Relaxed point defects in ScZrW2MoC5 (Pm)

Each is one defect in a periodic cell, named by the atoms that it adds and removes. Nearby atoms may have rearranged, and its site needn't be the most stable one. Unless it was free, the lattice is the bulk crystal's, which may come from another functional.

Cu in place of one Sc atom (C40CuMo8Sc7W16Zr8), relaxed in r2SCAN:
80
Lattice="0.001 0 -13.5324 5.3167 -6.1469 13.532 -5.3188 -6.1469 13.5328" pbc="T T T"
C 0.895 -1.536 -9.406
Mo -0.886 -1.533 -8.165
C -1.782 -3.074 -6.762
C 0.896 -1.534 -6.77
W 1.772 -3.075 -5.366
W -0.876 -1.534 -5.375
C -1.758 -3.07 -4.123
C 0.866 -1.51 -4.144
Zr -2.706 -4.629 -2.684
Zr 2.715 -4.628 -2.677
Sc 0.004 -3.036 -2.669
C -0.893 -4.604 -1.261
C 1.774 -3.071 -1.27
C -0.864 -1.506 -1.231
W -1.763 -6.145 -0.001
W 3.539 -6.145 0.005
Mo 0.892 -4.608 -0.003
W -1.777 -3.084 0.004
Mo 0.894 -1.538 0.006
C -3.539 -6.145 1.262
C 1.775 -6.145 1.266
C -0.881 -4.612 1.259
C 1.775 -3.07 1.268
C -0.886 -1.542 1.259
Sc -5.314 -6.145 2.676
Sc 0.003 -6.145 2.679
Zr -2.655 -4.608 2.679
Zr 2.664 -4.609 2.678
Sc 0.004 -3.073 2.681
C 0.893 -7.682 4.132
C -1.771 -6.145 4.13
C 3.546 -6.145 4.128
C 0.893 -4.608 4.132
C -1.772 -3.073 4.131
Mo -0.889 -7.68 5.373
W -3.543 -6.145 5.362
W 1.779 -6.145 5.366
Mo -0.889 -4.61 5.373
W 1.778 -3.073 5.364
C -1.783 -9.217 6.77
C 0.898 -7.681 6.77
C -1.781 -6.145 6.77
C 3.538 -6.145 6.77
C 0.898 -4.609 6.77
W 1.77 -9.215 8.166
W -0.881 -7.683 8.171
W -3.55 -6.145 8.156
W 1.763 -6.145 8.169
W -0.881 -4.608 8.171
C -1.759 -9.221 9.41
C 0.892 -7.688 9.411
C -1.777 -6.145 9.412
C 3.592 -6.145 9.386
C 0.892 -4.602 9.411
Zr -2.707 -7.661 10.849
Cu -5.309 -6.145 10.843
Sc 0.003 -9.255 10.864
Zr 2.714 -7.663 10.855
Sc 0.002 -6.145 10.863
C -0.865 -10.785 12.302
C 1.772 -9.22 12.262
C -0.894 -7.686 12.271
C -3.591 -6.145 12.286
C 1.791 -6.145 12.261
Mo 0.894 -10.752 13.539
W -1.778 -9.206 13.536
Mo 0.892 -7.683 13.529
C -0.887 -10.749 14.791
C 1.774 -9.22 14.8
C -0.882 -7.678 14.791
Sc 0.003 -9.217 16.214
Zr -2.656 -7.682 16.211
Zr 2.663 -7.681 16.211
C 0.893 -10.754 17.659
C -1.773 -9.218 17.663
Mo -0.888 -10.757 18.9
W 1.777 -9.218 18.897
C 0.893 -10.756 20.295
W -0.878 -10.756 21.69
C 0.864 -10.78 22.921

Cu in place of one Zr atom (C40CuMo8Sc8W16Zr7), relaxed in r2SCAN:
80
Lattice="0.001 0 -13.5324 5.3167 -6.1469 13.532 -5.3188 -6.1469 13.5328" pbc="T T T"
C 0.894 -1.529 -9.408
Mo -0.887 -1.54 -8.172
C 0.893 -1.539 -6.766
W 1.765 -3.074 -5.376
W -0.881 -1.536 -5.372
C -1.765 -3.071 -4.127
C 0.88 -1.537 -4.129
Zr -2.658 -4.61 -2.672
Zr 2.656 -4.61 -2.681
Sc 0 -3.073 -2.672
C -0.882 -4.61 -1.253
C 1.773 -3.074 -1.259
C -0.889 -1.536 -1.262
W -1.77 -6.148 0.005
Mo 0.9 -4.61 0.01
W -1.77 -3.072 0.005
Mo 0.882 -1.542 -0.002
C -3.513 -6.095 1.245
C -0.948 -4.61 1.241
C 1.769 -6.156 1.268
C 1.769 -3.064 1.268
C -0.887 -1.542 1.265
Sc -5.27 -6.118 2.673
Sc -0.045 -6.117 2.678
Cu -2.654 -4.61 2.749
Zr 2.66 -4.61 2.671
Sc -0.045 -3.103 2.678
C 0.893 -7.692 4.124
C 3.547 -6.153 4.123
C -1.797 -6.113 4.148
C 0.883 -4.61 4.122
C -1.797 -3.107 4.148
Mo -0.889 -7.68 5.361
W 1.773 -6.151 5.354
W -3.538 -6.142 5.361
Mo -0.891 -4.61 5.374
W 1.773 -3.069 5.354
C 0.892 -7.682 6.767
C -1.782 -6.143 6.775
C 3.536 -6.148 6.765
C 0.894 -4.61 6.766
C -1.782 -3.077 6.775
W 1.767 -9.223 8.16
W -0.882 -7.685 8.161
W -3.551 -6.144 8.16
W 1.764 -6.146 8.156
W -0.886 -4.61 8.164
C -1.767 -9.222 9.4
C 0.879 -7.684 9.403
C -1.766 -6.149 9.406
C 3.551 -6.146 9.4
C 0.879 -4.61 9.404
Sc -0.002 -9.222 10.858
Zr -2.66 -7.683 10.852
Zr 2.658 -7.684 10.851
Sc -0.001 -6.148 10.861
Sc 5.316 -6.145 10.857
C -0.893 -10.757 12.272
C 1.767 -9.217 12.271
C -0.89 -7.684 12.27
C -3.551 -6.151 12.271
C 1.771 -6.146 12.274
Mo 0.878 -10.757 13.531
W -1.773 -9.218 13.538
Mo 0.881 -7.678 13.531
W 3.545 -6.149 13.537
C -0.874 -10.757 14.8
C 1.804 -9.272 14.777
C -0.888 -7.679 14.797
Sc 0.047 -9.249 16.205
Zr 2.658 -7.757 16.2
Zr -2.66 -7.61 16.2
C 0.927 -10.757 17.683
C -1.772 -9.215 17.656
Mo -0.896 -10.757 18.883
W 1.779 -9.225 18.893
C 0.895 -10.757 20.301
C -1.782 -9.219 20.298
W -0.884 -10.757 21.69
C 0.878 -10.757 22.937

Cu in place of one W atom (C40CuMo8Sc8W15Zr8), relaxed in r2SCAN:
80
Lattice="0.001 0 -13.5324 5.3167 -6.1469 13.532 -5.3188 -6.1469 13.5328" pbc="T T T"
C 0.895 -1.529 -9.375
Mo -0.895 -1.553 -8.165
C 0.826 -1.645 -6.854
W 1.743 -3.085 -5.364
W -0.876 -1.558 -5.363
C 0.855 -1.587 -4.157
C -1.766 -3.073 -4.136
Zr -2.654 -4.605 -2.703
Zr 2.666 -4.609 -2.67
Sc -0.002 -3.083 -2.636
C -0.887 -4.609 -1.263
C 1.78 -3.067 -1.27
C -0.882 -1.531 -1.264
W -1.776 -6.145 -0.001
W 3.553 -6.145 0
Mo 0.892 -4.605 -0.001
W -1.772 -3.074 0.001
Mo 0.895 -1.53 -0.005
C -3.543 -6.145 1.271
C 1.775 -6.145 1.257
C -0.889 -4.608 1.259
C 1.776 -3.065 1.263
C -0.878 -1.533 1.258
Sc -5.312 -6.145 2.702
Sc 0.003 -6.145 2.678
Zr -2.659 -4.61 2.701
Zr 2.664 -4.608 2.677
Sc 0.003 -3.07 2.683
C 0.895 -7.68 4.116
C 3.552 -6.145 4.116
C 0.895 -4.611 4.116
C -1.77 -3.072 4.116
C -1.78 -6.145 4.154
Mo -0.88 -7.67 5.368
W 1.79 -6.145 5.353
Mo -0.88 -4.621 5.368
W 1.773 -3.087 5.364
W -3.539 -6.145 5.499
C -1.667 -6.145 6.693
C -1.79 -9.199 6.79
C 0.902 -7.666 6.751
C 3.537 -6.145 6.794
C 0.902 -4.625 6.751
C -1.79 -3.092 6.789
W 1.742 -9.205 8.169
W -0.854 -7.664 8.158
W 1.768 -6.145 8.15
W -0.854 -4.627 8.159
Cu -3.541 -6.145 8.344
C -1.768 -9.218 9.396
C 0.881 -7.687 9.409
C -1.707 -6.145 9.378
C 3.571 -6.145 9.403
C 0.881 -4.603 9.409
Zr -2.655 -7.685 10.829
Sc 5.316 -6.145 10.842
Sc -0.003 -9.207 10.897
Zr 2.665 -7.681 10.863
Sc 0.019 -6.145 10.883
C -0.883 -10.759 12.268
C 1.779 -9.223 12.263
C -0.888 -7.682 12.27
C -3.54 -6.145 12.253
C 1.775 -6.145 12.268
Mo 0.894 -10.76 13.527
W -1.773 -9.216 13.533
Mo 0.891 -7.685 13.532
C -0.88 -10.757 14.79
C 1.775 -9.225 14.795
C -0.89 -7.682 14.791
Sc 0.002 -9.221 16.215
Zr -2.66 -7.68 16.233
Zr 2.663 -7.682 16.209
C -1.771 -9.218 17.649
C 0.893 -10.761 17.69
Mo -0.897 -10.738 18.9
W 1.772 -9.204 18.896
C 0.824 -10.645 20.211
W -0.878 -10.732 21.702
C 0.853 -10.704 22.908

Cu in place of one Mo atom (C40CuMo7Sc8W16Zr8), relaxed in r2SCAN:
80
Lattice="0.001 0 -13.5324 5.3167 -6.1469 13.532 -5.3188 -6.1469 13.5328" pbc="T T T"
C 0.889 -1.535 -9.397
Mo -0.915 -1.528 -8.166
C 0.879 -1.55 -6.78
C -1.848 -2.969 -6.68
W 1.763 -3.082 -5.367
W -0.888 -1.527 -5.368
C -1.766 -3.08 -4.151
C 0.88 -1.535 -4.11
Zr -2.655 -4.61 -2.707
Zr 2.657 -4.61 -2.684
Sc -0.001 -3.074 -2.689
C -0.884 -4.61 -1.262
C 1.773 -3.07 -1.264
C -0.885 -1.542 -1.255
W -1.765 -6.143 0.002
Mo 0.886 -4.61 0.005
W -1.765 -3.078 0.002
Mo 0.89 -1.535 0.003
C -3.542 -6.142 1.266
C 1.77 -6.148 1.265
C -0.878 -4.61 1.278
C 1.77 -3.072 1.265
C -0.877 -1.541 1.267
Sc -5.314 -6.149 2.675
Sc 0.002 -6.148 2.699
Zr -2.665 -4.61 2.689
Zr 2.68 -4.61 2.655
Sc 0.002 -3.072 2.699
C 0.888 -7.686 4.136
C 3.543 -6.152 4.124
C -1.802 -6.191 4.154
C 0.95 -4.61 4.157
C -1.802 -3.03 4.154
Cu -0.876 -4.61 5.178
Mo -0.916 -7.692 5.366
W -3.546 -6.173 5.355
W 1.797 -6.132 5.37
W 1.797 -3.089 5.37
C 0.878 -7.67 6.753
C 3.535 -6.133 6.793
C 0.999 -4.61 6.844
C -1.849 -6.251 6.853
W -0.892 -4.61 8.038
W 1.75 -9.21 8.166
W -0.889 -7.693 8.164
W -3.567 -6.157 8.166
W 1.762 -6.139 8.165
C -1.766 -9.221 9.417
C 0.879 -7.685 9.423
C -1.767 -6.141 9.381
C 3.551 -6.146 9.416
C 0.869 -4.61 9.386
Zr -2.66 -7.68 10.844
Zr 2.658 -7.688 10.844
Sc -0.002 -6.146 10.844
Sc 0 -9.22 10.862
Sc -5.317 -6.147 10.862
C -0.891 -10.757 12.282
C 1.781 -9.224 12.268
C -0.886 -7.678 12.278
C 1.772 -6.15 12.269
C -3.537 -6.143 12.269
Mo 0.896 -10.757 13.538
W -1.771 -9.217 13.532
Mo 0.889 -7.685 13.535
W 3.547 -6.15 13.531
C -0.885 -10.757 14.796
C 1.774 -9.226 14.798
C -0.878 -7.68 14.799
Sc 0.003 -9.219 16.207
Zr -2.658 -7.691 16.167
Zr 2.66 -7.676 16.166
C 0.905 -10.757 17.664
C -1.776 -9.215 17.657
Mo -0.9 -10.757 18.913
W 1.771 -9.194 18.887
C 0.883 -10.757 20.278
C -1.784 -9.234 20.326
W -0.871 -10.757 21.705
C 0.881 -10.757 22.954

Cu in place of one C atom (C39CuMo8Sc8W16Zr8), relaxed in r2SCAN:
80
Lattice="0.001 0 -13.5324 5.3167 -6.1469 13.532 -5.3188 -6.1469 13.5328" pbc="T T T"
C 0.867 -1.534 -9.452
Mo -0.926 -1.523 -8.166
C -1.765 -3.043 -6.763
C 0.846 -1.525 -6.76
W 1.78 -3.062 -5.367
W -0.9 -1.532 -5.358
C -1.758 -3.064 -4.094
C 0.869 -1.531 -4.097
Zr -2.655 -4.616 -2.68
Zr 2.66 -4.609 -2.664
Sc 0.004 -3.068 -2.648
C -0.885 -4.617 -1.254
C 1.778 -3.067 -1.253
C -0.888 -1.536 -1.247
W -1.77 -6.147 0.012
W 3.537 -6.147 0.001
Mo 0.881 -4.614 0.01
W -1.77 -3.083 0.003
Mo 0.898 -1.535 0.003
C -0.885 -1.536 1.244
C -3.545 -6.147 1.264
C 1.752 -6.147 1.267
C -0.883 -4.619 1.268
C 1.783 -3.053 1.266
Sc 5.305 -6.147 2.643
Sc 0.001 -3.07 2.643
Sc 0.007 -6.147 2.687
Zr -2.66 -4.608 2.664
Zr 2.666 -4.613 2.652
C 0.917 -7.714 4.101
C 3.516 -6.147 4.106
C 0.917 -4.58 4.101
C -1.769 -3.048 4.08
C -1.79 -6.147 4.429
Mo -0.785 -7.863 5.292
W -3.756 -6.147 5.276
Mo -0.785 -4.431 5.292
W 1.786 -6.147 5.365
W 1.796 -3.062 5.362
Cu -1.757 -6.147 6.603
C 0.927 -7.727 6.769
C 3.512 -6.147 6.77
C 0.927 -4.567 6.769
W 1.779 -9.232 8.165
W -0.837 -7.764 8.219
W -3.638 -6.147 8.214
W 1.774 -6.147 8.162
W -0.837 -4.53 8.219
C -1.759 -9.23 9.439
C 0.892 -7.704 9.426
C -1.764 -6.147 9.352
C 3.536 -6.147 9.422
C 0.892 -4.59 9.426
Sc 0.003 -9.225 10.884
Zr -2.656 -7.678 10.852
Zr 2.659 -7.684 10.868
Sc -0.003 -6.147 10.859
Sc 5.312 -6.147 10.876
C -0.889 -10.758 12.285
C 1.777 -9.227 12.28
C -0.886 -7.676 12.279
C -3.54 -6.147 12.273
C 1.761 -6.147 12.277
Mo 0.897 -10.759 13.535
W -1.771 -9.21 13.536
Mo 0.88 -7.679 13.542
C -0.886 -10.758 14.776
C 1.782 -9.241 14.799
C -0.884 -7.675 14.8
Sc 0 -9.224 16.175
Zr -2.661 -7.686 16.197
Zr 2.665 -7.681 16.184
C 0.865 -10.76 17.613
C -1.77 -9.246 17.612
Mo -0.928 -10.771 18.899
W 1.795 -9.231 18.895
C 0.843 -10.769 20.304
C -1.767 -9.25 20.302
W -0.903 -10.762 21.707
C 0.867 -10.763 22.968
